Relaxed structures: amorphous Co38Ni38P24

A learned potential made each cell by melting and quenching, and DFT then relaxed it at 0 K.

A cell of the glass, with its volume free (Co38Ni38P24), relaxed in r2SCAN:
100
Lattice="10.3134 0 0 0 10.3134 0 0 0 10.3134" pbc="T T T"
P 7.203 4.881 0.1
Ni 9.952 7.589 0.194
Co 3.739 1.356 0.28
Ni 6.208 2.459 0.325
Ni 3.652 6.701 0.267
Co 1.284 5.654 0.528
Co 7.573 8.549 0.5
Ni 8.246 0.699 0.703
Ni 0.396 9.892 0.669
P 5.394 8.154 0.87
Co 5.755 0.006 1.104
Ni 10.182 2.024 1.134
Ni 3.348 9.234 1.079
Co 4.272 3.666 1.211
Co 1.937 3.479 1.43
Ni 8.16 6.331 1.449
Co 5.684 5.838 1.533
Co 9.818 4.268 1.611
Co 1.952 0.98 2.113
Ni 7.335 3.926 2.089
Ni 1.806 7.566 2.121
P 10.228 6.416 2.161
P 4.105 0.751 2.431
Co 3.338 5.402 2.439
Ni 9.208 8.536 2.38
P 7.513 10.032 2.47
Co 4.288 7.534 2.593
Ni 5.671 2.171 2.84
Co 6.77 7.903 2.786
Co 9.637 0.68 2.892
P 0.928 9.493 2.933
P 5.26 4.29 3.142
Co 0.684 2.727 3.336
P 8.828 3.023 3.447
Co 1.319 5.008 3.443
Ni 3.252 2.662 3.459
Ni 3.055 9.407 3.548
Ni 9.084 5.331 3.724
Co 5.632 9.976 3.668
Co 7.572 1.324 4.025
Co 0.327 7.643 4.145
Ni 5.507 6.161 4.321
P 8.308 7.284 4.26
Ni 1.683 0.806 4.52
Ni 6.966 3.862 4.473
Ni 2.767 6.825 4.461
P 4.542 8.212 4.615
Ni 8.657 9.46 4.644
Co 3.656 4.582 4.879
Ni 9.804 1.313 5.274
Co 1.618 3.347 5.419
Ni 6.617 8.249 5.377
Co 9.448 3.777 5.563
Co 0.668 5.781 5.577
P 6.593 0.205 5.713
P 3.296 1.802 5.662
Ni 5.425 2.206 5.65
Co 4.371 10.178 5.789
Co 7.743 5.925 5.87
P 0.214 9.576 5.871
Ni 1.869 8.23 6.227
Ni 9.509 7.634 6.312
Ni 7.786 1.867 6.443
P 7.121 3.871 6.586
Ni 5.294 5.155 6.654
Co 2.695 5.805 6.694
Co 4.545 7.69 6.734
Ni 1.677 0.578 6.932
P 0.188 2.298 7.069
Ni 3.481 3.432 7.116
Ni 8.74 9.985 7.116
P 6.621 7.198 7.299
P 9.32 5.634 7.381
Co 0.928 4.325 7.472
P 3.344 9.418 7.485
Ni 6.376 9.449 7.635
Co 4.086 1.126 7.962
Co 8.93 3.397 8.078
Co 5.989 2.864 8.171
Co 7.289 5.279 8.247
Co 0.384 8.91 8.238
P 4.249 6.162 8.356
Co 0.706 6.51 8.471
Co 2.747 7.645 8.465
Ni 8.407 7.656 8.545
Ni 7.746 1.202 8.744
Co 10.215 1.172 8.927
Ni 2.685 4.789 9.106
P 3.928 2.993 9.245
P 5.756 0.748 9.328
Ni 4.643 9.218 9.34
Ni 2.237 10.051 9.274
P 8.905 9.649 9.37
Ni 6.053 7.037 9.452
Co 5.207 4.702 9.592
Ni 0.615 3.497 9.691
Co 9.336 5.324 9.715
P 1.614 1.523 10.293
Co 8.471 3.032 10.266
P 1.75 8.069 10.269

A cell of the glass, with its volume free (Co38Ni38P24), relaxed in r2SCAN:
100
Lattice="10.3013 0 0 0 10.3013 0 0 0 10.3013" pbc="T T T"
Ni 5.958 9.926 0.045
Ni 9.143 2.862 0.05
Ni 8.264 9.041 0.117
Co 4.927 6.563 0.263
Co 7.846 1.016 0.594
Ni 2.327 7.431 0.603
Ni 3.055 4.814 0.691
P 4.347 8.624 0.67
P 5.257 4.372 0.794
P 7.621 7.141 0.887
Ni 0.945 3.501 1.141
Co 9.058 5.404 1.135
Ni 10.037 7.653 1.245
Ni 4.16 0.911 1.394
Co 9.808 0.097 1.487
P 0.993 5.764 1.507
Co 1.71 1.119 1.577
P 1.269 9.151 1.706
P 6.23 1.107 1.921
P 3.01 2.854 1.927
Ni 7.58 3.182 1.93
P 9.659 2.222 2.11
Co 6.324 5.588 2.153
Ni 5.844 8.017 2.15
Co 5.125 2.981 2.472
Ni 3.314 9.057 2.48
Ni 7.702 9.701 2.547
Ni 3.997 6.317 2.688
Co 2.245 4.689 3.077
P 8.133 4.989 3.144
Ni 1.593 7.241 3.056
Ni 8.127 7.207 3.164
Ni 10.218 5.401 3.372
Ni 9.975 8.76 3.435
Ni 1.095 2.649 3.522
Co 5.371 10.269 3.594
Ni 1.521 10.282 3.684
Ni 9.562 0.833 3.87
Ni 7.311 1.485 3.898
Co 3.394 1.775 3.914
Co 9.029 3.247 4.103
P 6.626 8.56 4.233
Ni 6.602 3.93 4.306
Co 5.807 6.189 4.413
Co 4.373 7.976 4.48
P 5.402 2.06 4.612
Co 4.211 4.274 4.561
P 3.465 9.96 4.572
Co 2.697 6.11 4.855
Co 0.082 6.907 5.108
P 2.329 2.909 5.441
Co 0.81 4.523 5.418
Ni 8.141 5.618 5.364
Ni 2.016 8.412 5.41
Ni 8.501 8.628 5.396
P 0.17 9.797 5.435
Co 0.183 2.168 5.746
Co 6.539 10.258 5.847
Co 2.22 0.657 6.03
Co 8.604 0.912 6.241
Co 6.733 2.486 6.246
P 8.67 3.588 6.238
Co 6.283 7.685 6.341
Ni 4.204 2.136 6.441
Ni 5.682 4.917 6.571
Ni 3.937 7.022 6.637
Ni 4.27 9.517 6.605
Co 3.16 4.588 6.746
Co 1.544 6.346 6.868
P 8.347 7.116 7.072
Co 0.011 8.19 7.091
Co 9.629 5.315 7.316
Co 0.297 0.353 7.502
Co 1.768 2.593 7.578
Ni 2.261 8.837 7.862
Co 8.347 9.346 7.863
Ni 9.641 2.654 7.996
P 6.072 9.579 7.978
P 5.545 2.693 8.061
Ni 7.465 3.775 8.16
P 5.262 6.332 8.242
P 2.476 0.667 8.264
Co 7.119 1.148 8.427
Ni 4.574 0.783 8.687
Ni 3.045 6.27 8.792
Co 4.469 8.4 8.848
P 2.414 4.159 8.892
P 1.106 7.355 8.934
Ni 6.849 7.656 8.871
Co 4.706 4.387 9.002
P 9.139 0.754 9.158
Co 9.186 7.03 9.169
P 9.044 4.716 9.333
Co 0.254 9.268 9.571
Co 0.854 1.41 9.721
Co 0.789 5.38 9.674
Ni 3.076 2.363 9.96
Ni 7.004 5.382 9.964
Co 2.661 9.913 10.23
Ni 5.889 2.449 10.291

A cell of the glass, with its volume free (Co38Ni38P24), relaxed in r2SCAN:
100
Lattice="10.2803 0 0 0 10.2803 0 0 0 10.2803" pbc="T T T"
Co 1.124 7.377 0.227
P 3.118 8.276 0.31
Ni 3.065 3.66 0.352
Co 4.557 6.294 0.42
Ni 7.158 3.221 0.527
P 8.867 4.696 0.463
Co 9.724 9.14 0.521
Ni 4.929 2.062 0.625
Ni 9.386 1.434 0.787
Co 4.101 10.085 1.031
P 5.155 4.258 1.072
Co 0.573 3.482 1.19
Co 7.041 5.688 1.328
Co 2.068 5.427 1.421
Co 6.775 0.288 1.502
Ni 2.226 1.521 1.539
Co 5.682 8.127 1.618
Ni 9.907 6.086 1.832
Ni 8.089 7.946 1.752
P 0.809 0.023 1.992
Ni 3.065 7.351 2.202
P 8.065 1.935 2.53
Co 0.705 8.179 2.483
Co 8.714 4.036 2.637
Co 6.112 3.121 2.7
Ni 8.968 10.127 2.667
Ni 4.906 5.691 2.809
Ni 4.22 1.592 3.023
Co 2.342 3.336 2.995
P 5.087 9.863 3.021
Co 0.184 1.924 3.084
P 0.671 4.673 3.13
Ni 2.74 9.705 3.126
Co 8.051 6.313 3.571
P 4.266 3.861 3.817
P 9.153 8.201 3.755
Co 6.625 0.969 3.929
Co 6.958 8.739 3.858
Ni 2.541 5.639 4.066
Ni 4.367 8.021 4.124
P 6.152 6.755 4.332
P 2.114 7.778 4.307
Co 0.155 6.437 4.376
Co 6.754 4.352 4.49
Co 0.591 9.555 4.461
Ni 2.335 1.339 4.607
Ni 8.54 2.562 4.71
P 8.878 4.859 4.965
Ni 8.747 0.108 5.096
Ni 5.269 2.501 5.149
Ni 0.498 3.723 5.12
P 0.206 1.381 5.249
Co 4.745 0.064 5.317
Ni 4.71 5.505 5.294
Ni 3.058 3.664 5.639
Ni 2.663 9.361 5.791
P 6.838 9.928 5.787
Co 8.88 8.014 5.98
Co 5.881 8.018 6.123
Ni 7.286 6.01 6.161
Co 0.911 7.685 6.333
P 3.702 1.722 6.432
Co 3.189 6.978 6.404
Ni 7.064 1.691 6.637
Ni 1.493 2.078 6.798
Co 8.45 3.895 6.884
Ni 5.89 4.079 6.888
Ni 1.555 5.138 6.919
Ni 0.599 10.042 6.935
Co 9.406 1.694 7.287
P 3.879 4.994 7.28
P 4.18 8.687 7.279
Co 9.387 6.061 7.468
Co 8.34 9.822 7.503
P 0.274 3.635 7.765
Ni 5.924 9.914 7.765
Co 7.595 7.574 7.937
Co 2.999 0.363 7.959
Co 5.319 6.515 7.985
Ni 2.995 3.228 8.194
Ni 5.06 1.851 8.341
P 1.018 6.712 8.348
P 6.947 3.064 8.461
Ni 2.405 8.333 8.455
Ni 9.993 8.43 8.52
Ni 7.418 5.211 8.869
P 9.809 0.351 9.086
Ni 2.878 5.766 9.085
Co 9.029 3.211 9.225
Ni 5.091 4.246 9.193
Ni 7.636 1.162 9.275
Ni 0.954 2.071 9.314
Co 4.87 8.509 9.428
Co 0.537 4.959 9.587
P 3.076 1.561 9.804
P 5.72 0.214 9.868
P 6.503 7.041 9.906
Co 7.503 9.032 9.858
Co 8.885 6.858 9.992
Co 1.644 9.995 10.112

A cell of the glass, with its volume free (Co38Ni38P24), relaxed in r2SCAN:
100
Lattice="10.2961 0 0 0 10.2961 0 0 0 10.2961" pbc="T T T"
Co 3.663 3.523 0.051
P 5.7 9.634 0.063
Ni 0.812 2.009 0.248
P 6.641 2.791 0.3
Ni 7.793 9.024 0.411
P 1.799 10.248 0.418
Co 5.481 4.919 0.611
Ni 8.641 2.101 0.812
P 1.079 6.352 0.887
Co 7.211 6.694 1.084
Co 0.029 9.183 1.115
Co 1.586 4.198 1.178
Ni 2.852 1.709 1.375
Co 3.083 8.016 1.438
Co 6.696 0.699 1.519
Co 9.371 5.559 1.769
P 4.843 6.646 1.806
Ni 4.364 10.193 1.858
P 8.7 0.057 2.005
Co 5.214 2.618 2.041
P 9.98 3.361 1.997
Co 7.366 4.158 2.063
Co 6.1 8.49 2.259
Ni 0.17 1.237 2.377
P 3.293 3.62 2.467
Co 2.831 5.844 2.509
Co 8.604 8 2.489
Ni 2.014 9.827 2.609
Co 0.683 7.409 2.694
Ni 5.183 4.838 3.028
P 5.687 0.739 3.475
Co 7.614 2.223 3.456
Ni 1.386 3.02 3.55
Ni 7.085 6.392 3.51
Co 3.518 1.382 3.658
Co 7.521 9.869 3.746
P 9.423 6.314 3.829
Co 4.451 7.314 3.808
Ni 10.14 9.595 3.766
Co 9.26 4.097 3.895
P 2.343 7.429 3.975
P 1.583 0.81 4.447
Ni 1.159 5.461 4.474
Ni 3.43 4.152 4.578
Ni 5.376 2.534 4.709
Ni 9.895 1.663 4.828
Ni 6.944 4.311 4.798
Co 2.838 9.302 4.916
P 5.227 5.71 5.018
Co 8.717 7.969 5.012
Ni 6.254 8.222 5.05
Ni 5.001 0.126 5.455
P 0.394 3.675 5.53
P 8.882 10.084 5.514
Ni 0.885 7.644 5.575
Ni 7.175 1.14 5.698
Co 3.171 6.434 5.915
Ni 3.244 1.935 5.994
Ni 9.353 5.746 5.974
Co 8.545 3.181 6.087
Co 0.714 10.041 6.176
P 4.404 8.522 6.271
Ni 4.946 4.161 6.484
P 7.573 7.106 6.537
Co 2.218 4.262 6.614
P 6.614 2.824 6.939
Ni 1.042 2.019 7.021
Co 5.473 6.729 6.951
Ni 7.529 9.269 7.034
Ni 3.056 10.046 7.299
Ni 9.051 0.934 7.409
Co 7.4 5.053 7.406
P 1.504 8.485 7.542
Ni 5.105 1.371 7.611
Ni 10.127 4.145 7.625
Co 9.664 7.965 7.625
Ni 1.324 6.225 7.936
P 3.59 2.977 7.964
Ni 5.38 9.213 8.134
Co 3.704 5.274 8.212
Co 3.417 7.627 8.196
P 9.303 5.929 8.419
Ni 8.024 2.862 8.71
Co 7.393 7.329 8.744
P 10.087 2.249 8.776
Co 5.644 3.584 8.797
Co 0.566 10.156 8.79
P 5.767 5.786 8.887
P 8.788 9.488 8.899
Ni 7.027 0.553 9.044
Ni 1.757 3.841 9.005
Ni 2.666 1.403 9.082
Co 1.523 8.026 9.764
Ni 3.582 9.5 9.797
Co 7.719 5.037 9.878
Co 4.895 1.447 10.132
Co 9.845 4.175 10.106
Ni 5.13 7.517 10.121
Ni 9.448 7.122 10.248
Co 3.023 5.997 10.254
